Relaxed structures: I4/mmm In(001) on Fm-3m Co2MnSi(110)

6 cells of In(001) on 3 of Co2MnSi(110), with [100] along [1-1-2]; the film is strained by +3.2% and −2.7% in the plane and +0.0% along its normal. The learned potential PET-MAD placed the film on the substrate, for up to three pairs of terminations. DFT then relaxed up to 6 Å on each side of the interface, with the rest of the substrate held and the rest of the film rigid, and the same atoms of each slab alone.

The interface (Co36In30Mn18Si18), relaxed in r2SCAN+rVV10:
102
Lattice="3.9407 5.573 0 -7.8814 5.573 0 0 0 34.56" pbc="T T F"
Co 0 1.393 6.501
Mn -1.97 2.787 6.501
Mn 1.97 2.787 6.501
Co -3.941 4.18 6.501
Co 0 4.18 6.501
Si -5.911 5.573 6.501
Si -1.97 5.573 6.501
Si 1.97 5.573 6.501
Co -3.941 6.966 6.501
Co 0 6.966 6.501
Mn -1.97 8.36 6.501
Co -3.941 9.753 6.501
Mn 0 0 8.472
Co -1.97 1.393 8.472
Si -3.941 2.786 8.472
Si 0 2.787 8.472
Co -5.911 4.18 8.472
Co -1.97 4.18 8.472
Co 1.97 4.18 8.472
Mn -3.941 5.573 8.472
Mn 0 5.573 8.472
Co -5.911 6.966 8.472
Co -1.97 6.966 8.472
Si -3.941 8.36 8.472
Co 0 1.393 10.442
Mn -1.97 2.787 10.442
Mn 1.97 2.787 10.442
Co -3.941 4.18 10.442
Co 0 4.18 10.442
Si -5.911 5.573 10.442
Si -1.97 5.573 10.442
Si 1.97 5.573 10.442
Co -3.941 6.966 10.442
Co 0 6.966 10.442
Mn -1.97 8.36 10.442
Co -3.941 9.753 10.442
Mn 0 0 12.404
Si -3.94 2.786 12.407
Si 0 2.785 12.408
Co -5.908 4.188 12.411
Co -1.969 4.184 12.413
Co 1.972 4.186 12.414
Mn -3.94 5.575 12.4
Mn -0.001 5.571 12.402
Co -5.913 6.961 12.413
Co -1.971 6.962 12.411
Co 1.967 6.958 12.414
Si -3.941 8.362 12.406
Co -0.001 1.366 14.385
Mn -1.973 2.778 14.36
Mn 1.97 2.787 14.36
Co -3.94 4.21 14.377
Co -0.004 4.202 14.381
Si -5.91 5.577 14.431
Si -1.97 5.573 14.422
Si 1.969 5.57 14.435
Co -3.937 6.944 14.377
Co -0.001 6.935 14.38
Mn -1.968 8.367 14.354
Co -3.94 9.78 14.384
Si -3.94 2.788 16.201
Si 0 2.789 16.216
Si -3.94 8.356 16.213
Co -1.964 7.054 16.344
Co -1.988 1.465 16.379
Co -1.977 4.095 16.351
Co 1.983 4.099 16.366
Mn -3.931 5.591 16.441
Co -5.92 7.045 16.36
Co -1.955 9.681 16.366
Mn 0 0.001 16.455
Mn -0.011 5.551 16.451
In -1.122 4.106 18.771
In -4.788 4.324 18.753
In 0.837 6.792 18.781
In -6.907 6.914 18.778
In -2.829 6.97 18.75
In -4.881 9.801 18.78
In -1.089 1.235 21.111
In 0.882 3.984 21.077
In -4.781 7.305 21.062
In -2.801 10.056 21.117
In -3.897 2.856 21.224
In -1.926 5.648 21.309
In 1.022 1.479 23.539
In -1.605 3.337 23.539
In 2.993 4.265 23.539
In -4.232 5.194 23.539
In 0.365 6.123 23.539
In -2.262 7.981 23.539
In -1.276 1.009 25.895
In -3.903 2.867 25.895
In 0.695 3.796 25.895
In -6.53 4.724 25.895
In -1.932 5.653 25.895
In -4.559 7.511 25.895
In 1.023 1.478 28.252
In -1.604 3.335 28.252
In 2.994 4.264 28.252
In -4.231 5.193 28.252
In 0.367 6.122 28.252
In -2.26 7.979 28.252

The strained slab of I4/mmm In(001) alone (In30), relaxed in r2SCAN+rVV10:
30
Lattice="3.9407 5.573 0 -7.8814 5.573 0 0 0 23.04" pbc="T T F"
In 1.038 1.48 6.565
In -1.595 3.329 6.562
In 2.998 4.261 6.561
In -4.228 5.18 6.563
In 0.374 6.126 6.559
In -2.26 7.973 6.566
In -1.271 1.017 8.984
In -3.903 2.868 8.992
In 0.708 3.803 8.987
In -6.53 4.73 8.985
In -1.923 5.648 8.981
In -4.549 7.509 8.992
In 1.019 1.485 11.514
In -1.608 3.343 11.514
In 2.99 4.272 11.514
In -4.235 5.201 11.514
In 0.363 6.13 11.514
In -2.265 7.987 11.514
In -1.278 1.015 13.87
In -3.906 2.873 13.87
In 0.692 3.802 13.87
In -6.533 4.731 13.87
In -1.935 5.66 13.87
In -4.562 7.517 13.87
In 1.02 1.484 16.227
In -1.607 3.342 16.227
In 2.991 4.271 16.227
In -4.234 5.199 16.227
In 0.364 6.128 16.227
In -2.263 7.986 16.227
